Relaxed crystal structures

Cs2SrSnTe4 (I-42m), relaxed in r2SCAN+rVV10:
{"group": "I-42m", "cell": {"a": 9.097, "c": 8.03}, "sites": [["Cs", "4c", 0, 0.5, 0], ["Sr", "2a", 0, 0, 0], ["Sn", "2b", 0, 0, 0.5], ["Te", "8i", 0.1737, 0.1737, 0.2918]]}

Cs2SnSiTe4 (I-42m), relaxed in r2SCAN+rVV10:
{"group": "I-42m", "cell": {"a": 9.05, "c": 7.686}, "sites": [["Cs", "4c", 0, 0.5, 0], ["Sn", "2a", 0, 0, 0], ["Si", "2b", 0, 0, 0.5], ["Te", "8i", 0.1593, 0.1593, 0.3023]]}

Rb2SrSnTe4 (I-42m), relaxed in r2SCAN+rVV10:
{"group": "I-42m", "cell": {"a": 8.729, "c": 8.019}, "sites": [["Rb", "4c", 0, 0.5, 0], ["Sr", "2a", 0, 0, 0], ["Sn", "2b", 0, 0, 0.5], ["Te", "8i", 0.1818, 0.1818, 0.2935]]}

Cs2PbSnTe4 (I-42m), relaxed in r2SCAN+rVV10:
{"group": "I-42m", "cell": {"a": 9.106, "c": 7.878}, "sites": [["Cs", "4c", 0, 0.5, 0], ["Pb", "2a", 0, 0, 0], ["Sn", "2b", 0, 0, 0.5], ["Te", "8i", 0.1724, 0.1724, 0.2852]]}

K2SnSiTe4 (I-42m), relaxed in r2SCAN+rVV10:
{"group": "I-42m", "cell": {"a": 8.441, "c": 7.606}, "sites": [["K", "4c", 0, 0.5, 0], ["Sn", "2a", 0, 0, 0], ["Si", "2b", 0, 0, 0.5], ["Te", "8i", 0.1723, 0.1723, 0.3029]]}

K2CaSnTe4 (I-42m), relaxed in r2SCAN+rVV10:
{"group": "I-42m", "cell": {"a": 8.534, "c": 7.705}, "sites": [["K", "4c", 0, 0.5, 0], ["Ca", "2a", 0, 0, 0], ["Sn", "2b", 0, 0, 0.5], ["Te", "8i", 0.1835, 0.1835, 0.2822]]}
